Relaxed crystal structures

Rb2CoPdF6 (C2/m), relaxed in r2SCAN+U:
{"group": "C2/m", "cell": {"a": 10.414, "b": 5.995, "c": 10.687, "beta": 108.29}, "sites": [["Rb", "4i", 0.1274, 0, 0.3866], ["Rb", "4i", 0.2903, 0, 0.861], ["Co", "2a", 0, 0, 0], ["Co", "2d", 0, 0.5, 0.5], ["Pd", "4i", 0.4051, 0, 0.227], ["F", "4i", 0.1921, 0, 0.1221], ["F", "4i", 0.3896, 0, 0.6299], ["F", "8j", 0.0521, 0.2413, 0.8931], ["F", "8j", 0.1187, 0.2668, 0.6222]]}
